Relaxed surfaces of Al8Ge (I4/mmm)

Miller indices refer to the conventional cell with roughly a = 8.7 Å, c = 3.9 Å. A slab's termination, or an adsorbate's site, needn't be the most stable one. Unless it was free, the lattice is the bulk crystal's, which may come from another functional.

A (301) slab (32 Al and 4 Ge atoms), relaxed in RPBE:
36
Lattice="8.6707 0 0 4.3462 7.5028 0 0 0 21.0272" pbc="T T F"
Ge 5.735 3.306 6.919
Al 1.439 0.829 6.959
Al 4.329 0.795 6.984
Al 7.239 0.821 6.978
Al 2.858 3.348 6.984
Al 8.692 3.33 7.004
Al 10.123 5.835 6.973
Al 4.339 5.852 6.978
Al 7.238 5.852 7.004
Al 5.805 1.653 9.322
Al 8.656 1.689 9.333
Al 4.34 4.194 9.322
Al 7.239 4.173 9.335
Al 5.8 6.644 9.333
Al 11.554 6.66 9.331
Ge 2.919 1.682 9.396
Al 10.117 4.195 9.363
Al 8.701 6.651 9.363
Ge 12.995 7.49 11.632
Al 5.763 0.017 11.705
Al 4.36 2.513 11.696
Al 7.213 2.522 11.664
Al 10.114 2.529 11.694
Al 2.903 4.979 11.705
Al 5.798 4.978 11.664
Al 8.675 5 11.693
Al 7.258 7.484 11.694
Al 4.329 0.849 14.049
Al 7.239 0.875 14.043
Al 2.905 3.321 14.049
Al 8.676 3.321 14.023
Al 4.386 5.825 14.043
Al 7.222 5.843 14.023
Al 1.459 0.841 14.068
Al 5.792 3.338 14.054
Ge 10.179 5.867 14.108

A (301) slab with H added as an adsorbate (32 Al, 4 Ge and 1 H atoms), relaxed in RPBE with the first 18 atoms held:
37
Lattice="-4.3245 7.5028 0 -8.6707 0 0 0 0 21.0272" pbc="T T F"
Al -7.232 0.829 5.709
Al -4.342 0.795 5.734
Al -1.432 0.821 5.728
Al -5.813 3.348 5.734
Ge -2.936 3.306 5.669
Al -7.219 5.835 5.723
Al -4.332 5.852 5.728
Al -8.649 3.33 5.754
Al -10.103 5.852 5.754
Al -8.685 1.689 8.083
Ge -5.752 1.682 8.146
Al -2.866 1.653 8.072
Al -10.102 4.173 8.085
Al -7.225 4.195 8.113
Al -4.33 4.194 8.072
Al -11.541 6.644 8.083
Al -8.64 6.651 8.113
Al -5.787 6.66 8.081
Ge -8.625 0.009 10.329
Al -4.308 2.477 10.376
Al -1.481 2.492 10.352
Al -2.898 4.924 10.382
Al -8.661 4.981 10.421
Al -5.759 4.977 10.437
Al -10.071 7.43 10.378
Al -7.221 7.493 10.417
Al -7.234 2.558 10.466
Al -7.234 0.705 12.665
Al -10.118 5.767 12.733
Al -4.418 0.873 12.751
Al -1.393 0.908 12.765
Al -8.672 3.311 12.797
Al -5.796 3.3 12.827
Al -2.911 3.289 12.788
Al -4.311 5.744 12.79
Ge -7.153 6.121 12.831
H -7.259 3.363 13.917

A (301) slab with H added as an adsorbate (32 Al, 4 Ge and 1 H atoms), relaxed in RPBE with the first 18 atoms held:
37
Lattice="-4.3245 7.5028 0 -8.6707 0 0 0 0 21.0272" pbc="T T F"
Al -7.232 0.829 5.709
Al -4.342 0.795 5.734
Al -1.432 0.821 5.728
Al -5.813 3.348 5.734
Ge -2.936 3.306 5.669
Al -7.219 5.835 5.723
Al -4.332 5.852 5.728
Al -8.649 3.33 5.754
Al -10.103 5.852 5.754
Al -8.685 1.689 8.083
Ge -5.752 1.682 8.146
Al -2.866 1.653 8.072
Al -10.102 4.173 8.085
Al -7.225 4.195 8.113
Al -4.33 4.194 8.072
Al -11.541 6.644 8.083
Al -8.64 6.651 8.113
Al -5.787 6.66 8.081
Ge -4.333 7.455 10.314
Al -2.912 0.016 10.386
Al -7.242 2.535 10.386
Al -4.301 2.515 10.37
Al -1.462 2.522 10.358
Al -8.664 4.993 10.416
Al -5.74 4.997 10.437
Al -2.909 4.981 10.372
Al -10.088 7.461 10.382
Al -7.253 0.78 12.695
Al -4.355 0.824 12.731
Al -1.442 0.825 12.711
Al -8.662 3.292 12.726
Al -5.786 3.265 12.731
Al -2.899 3.306 12.728
Al -10.147 5.823 12.721
Ge -7.219 5.835 12.787
Al -4.311 5.773 13.239
H -4.381 5.737 14.859

A (301) slab with OH added as an adsorbate (32 Al, 4 Ge, 1 H and 1 O atoms), relaxed in RPBE with the first 18 atoms held:
38
Lattice="-4.3245 7.5028 0 -8.6707 0 0 0 0 21.0272" pbc="T T F"
Al -7.232 0.829 5.709
Al -4.342 0.795 5.734
Al -1.432 0.821 5.728
Al -5.813 3.348 5.734
Ge -2.936 3.306 5.669
Al -7.219 5.835 5.723
Al -4.332 5.852 5.728
Al -8.649 3.33 5.754
Al -10.103 5.852 5.754
Al -8.685 1.689 8.083
Ge -5.752 1.682 8.146
Al -2.866 1.653 8.072
Al -10.102 4.173 8.085
Al -7.225 4.195 8.113
Al -4.33 4.194 8.072
Al -11.541 6.644 8.083
Al -8.64 6.651 8.113
Al -5.787 6.66 8.081
Al -1.458 2.506 10.34
Al -2.887 4.985 10.34
Al -7.253 2.509 10.365
Al -4.266 2.539 10.391
Al -8.688 4.988 10.438
Al -5.806 4.953 10.45
Al -10.114 7.472 10.365
Al -7.274 7.499 10.45
Ge -4.518 7.391 10.511
Al -7.164 0.869 12.615
Al -4.343 0.839 12.728
Al -8.776 3.117 12.747
Al -5.775 3.324 12.728
Al -10.35 5.849 12.747
Al -2.927 3.31 12.801
Al -1.548 0.821 12.905
Ge -7.747 5.53 12.929
Al -4.39 5.752 12.905
O -5.236 6.977 14.147
H -5.966 6.557 14.647

A (301) slab (32 Al and 4 Ge atoms), relaxed in RPBE with the first 18 atoms held:
36
Lattice="-4.3245 7.5028 0 -8.6707 0 0 0 0 21.0272" pbc="T T F"
Al -7.232 0.829 5.709
Al -4.342 0.795 5.734
Al -1.432 0.821 5.728
Al -5.813 3.348 5.734
Ge -2.936 3.306 5.669
Al -7.219 5.835 5.723
Al -4.332 5.852 5.728
Al -8.649 3.33 5.754
Al -10.103 5.852 5.754
Al -8.685 1.689 8.083
Ge -5.752 1.682 8.146
Al -2.866 1.653 8.072
Al -10.102 4.173 8.085
Al -7.225 4.195 8.113
Al -4.33 4.194 8.072
Al -11.541 6.644 8.083
Al -8.64 6.651 8.113
Al -5.787 6.66 8.081
Al -2.908 0.017 10.411
Ge -0.001 0 10.355
Al -7.239 2.534 10.396
Al -4.296 2.521 10.386
Al -1.469 2.524 10.366
Al -8.659 5.004 10.412
Al -5.767 4.978 10.411
Al -2.877 4.967 10.366
Al -10.085 7.471 10.396
Al -8.668 3.308 12.745
Al -10.132 5.847 12.745
Al -7.222 0.835 12.759
Al -4.347 0.851 12.76
Al -1.443 0.856 12.774
Al -5.767 3.315 12.76
Al -2.886 3.334 12.771
Al -4.307 5.825 12.774
Ge -7.218 5.835 12.856

A (301) slab with N added as an adsorbate (32 Al, 4 Ge and 1 N atoms), relaxed in RPBE with the first 18 atoms held:
37
Lattice="-4.3245 7.5028 0 -8.6707 0 0 0 0 21.0272" pbc="T T F"
Al -7.232 0.829 5.709
Al -4.342 0.795 5.734
Al -1.432 0.821 5.728
Al -5.813 3.348 5.734
Ge -2.936 3.306 5.669
Al -7.219 5.835 5.723
Al -4.332 5.852 5.728
Al -8.649 3.33 5.754
Al -10.103 5.852 5.754
Al -8.685 1.689 8.083
Ge -5.752 1.682 8.146
Al -2.866 1.653 8.072
Al -10.102 4.173 8.085
Al -7.225 4.195 8.113
Al -4.33 4.194 8.072
Al -11.541 6.644 8.083
Al -8.64 6.651 8.113
Al -5.787 6.66 8.081
Ge -8.658 0.008 10.302
Al -2.936 0.037 10.355
Al -7.256 2.521 10.429
Al -4.288 2.527 10.413
Al -1.46 2.517 10.362
Al -5.765 4.944 10.356
Al -8.667 5 10.387
Al -2.88 4.981 10.362
Al -10.104 7.463 10.43
Al -1.422 0.813 12.635
Ge -7.145 5.871 12.628
Al -4.334 5.866 12.635
Al -7.196 0.851 12.814
Al -4.329 0.855 12.79
Al -8.6 3.279 12.846
Al -5.753 3.326 12.79
Al -10.124 5.923 12.848
Al -2.901 3.327 12.856
N -10.064 4.196 13.532

A (301) slab with N added as an adsorbate (32 Al, 4 Ge and 1 N atoms), relaxed in RPBE with the first 18 atoms held:
37
Lattice="-4.3245 7.5028 0 -8.6707 0 0 0 0 21.0272" pbc="T T F"
Al -7.232 0.829 5.709
Al -4.342 0.795 5.734
Al -1.432 0.821 5.728
Al -5.813 3.348 5.734
Ge -2.936 3.306 5.669
Al -7.219 5.835 5.723
Al -4.332 5.852 5.728
Al -8.649 3.33 5.754
Al -10.103 5.852 5.754
Al -8.685 1.689 8.083
Ge -5.752 1.682 8.146
Al -2.866 1.653 8.072
Al -10.102 4.173 8.085
Al -7.225 4.195 8.113
Al -4.33 4.194 8.072
Al -11.541 6.644 8.083
Al -8.64 6.651 8.113
Al -5.787 6.66 8.081
Ge -4.332 7.499 10.214
Al -2.883 0.039 10.414
Al -7.244 2.503 10.416
Al -4.296 2.522 10.445
Al -1.449 2.503 10.394
Al -8.663 5.002 10.381
Al -5.736 4.989 10.414
Al -2.885 4.994 10.394
Al -10.115 7.483 10.416
Al -8.666 3.381 12.698
Al -10.068 5.812 12.698
Ge -7.255 5.814 12.718
Al -7.165 0.868 12.833
Al -4.341 0.851 12.798
Al -1.507 0.917 12.849
Al -5.764 3.32 12.798
Al -2.852 3.354 12.845
Al -4.287 5.739 12.849
N -4.338 7.495 13.464

A (301) slab with F added as an adsorbate (32 Al, 1 F and 4 Ge atoms), relaxed in r2SCAN with the first 18 atoms held:
37
Lattice="-4.2346 7.36 0 -8.5134 0 0 0 0 20.8929" pbc="T T F"
Al -7.1 0.813 5.702
Al -4.258 0.783 5.725
Al -1.408 0.808 5.713
Ge -2.874 3.245 5.658
Al -8.484 3.271 5.742
Al -5.698 3.286 5.725
Al -9.906 5.741 5.742
Al -7.076 5.725 5.699
Al -4.244 5.736 5.713
Al -2.809 1.626 8.029
Al -8.523 1.657 8.033
Al -9.911 4.094 8.04
Al -4.241 4.115 8.029
Al -11.32 6.519 8.033
Al -5.671 6.533 8.026
Ge -5.639 1.654 8.103
Al -7.085 4.111 8.061
Al -8.476 6.529 8.061
Ge -4.23 7.324 10.244
Al -2.841 0.014 10.307
Al -7.093 2.473 10.306
Al -4.219 2.473 10.31
Al -1.438 2.474 10.284
Al -8.497 4.897 10.321
Al -5.635 4.902 10.341
Al -2.844 4.896 10.312
Al -9.891 7.33 10.319
Al -7.106 0.771 12.593
Al -4.255 0.802 12.623
Al -1.397 0.823 12.586
Al -8.499 3.243 12.594
Al -5.668 3.204 12.615
Al -2.844 3.248 12.631
Al -9.926 5.711 12.61
Ge -6.994 5.72 12.618
Al -4.198 5.677 13.211
F -4.309 5.689 14.882

A (301) slab with F added as an adsorbate (32 Al, 1 F and 4 Ge atoms), relaxed in r2SCAN with the first 18 atoms held:
37
Lattice="-4.2346 7.36 0 -8.5134 0 0 0 0 20.8929" pbc="T T F"
Al -7.1 0.813 5.702
Al -4.258 0.783 5.725
Al -1.408 0.808 5.713
Ge -2.874 3.245 5.658
Al -8.484 3.271 5.742
Al -5.698 3.286 5.725
Al -9.906 5.741 5.742
Al -7.076 5.725 5.699
Al -4.244 5.736 5.713
Al -2.809 1.626 8.029
Al -8.523 1.657 8.033
Al -9.911 4.094 8.04
Al -4.241 4.115 8.029
Al -11.32 6.519 8.033
Al -5.671 6.533 8.026
Ge -5.639 1.654 8.103
Al -7.085 4.111 8.061
Al -8.476 6.529 8.061
Ge -8.505 0.03 10.219
Al -2.859 0.023 10.345
Al -7.124 2.517 10.293
Al -4.247 2.478 10.325
Al -1.48 2.478 10.309
Al -8.519 4.917 10.34
Al -5.649 4.901 10.302
Al -2.845 4.877 10.287
Al -9.873 7.331 10.384
Al -7.24 0.878 12.507
Al -1.494 0.865 12.633
Al -5.675 3.157 12.649
Al -8.568 3.294 12.591
Ge -6.751 5.616 12.606
Al -4.14 5.725 12.638
Al -4.286 0.837 12.712
Al -2.883 3.261 12.728
Al -9.966 5.696 12.669
F -9.141 6.849 13.882

A (301) slab (32 Al and 4 Ge atoms), relaxed in r2SCAN with the first 18 atoms held:
36
Lattice="-4.2346 7.36 0 -8.5134 0 0 0 0 20.8929" pbc="T T F"
Al -7.1 0.813 5.702
Al -4.258 0.783 5.725
Al -1.408 0.808 5.713
Ge -2.874 3.245 5.658
Al -8.484 3.271 5.742
Al -5.698 3.286 5.725
Al -9.906 5.741 5.742
Al -7.076 5.725 5.699
Al -4.244 5.736 5.713
Al -2.809 1.626 8.029
Al -8.523 1.657 8.033
Al -9.911 4.094 8.04
Al -4.241 4.115 8.029
Al -11.32 6.519 8.033
Al -5.671 6.533 8.026
Ge -5.639 1.654 8.103
Al -7.085 4.111 8.061
Al -8.476 6.529 8.061
Al -2.849 0.016 10.319
Al -7.1 2.478 10.318
Al -4.211 2.475 10.314
Al -1.437 2.471 10.294
Al -8.492 4.909 10.327
Al -5.652 4.887 10.319
Al -2.82 4.875 10.293
Al -9.893 7.335 10.319
Ge -4.234 7.356 10.267
Al -7.093 0.815 12.627
Al -4.268 0.831 12.629
Al -1.411 0.842 12.635
Al -8.509 3.246 12.614
Al -5.661 3.249 12.628
Al -9.937 5.73 12.615
Al -4.213 5.714 12.634
Al -2.836 3.265 12.659
Ge -7.044 5.738 12.676
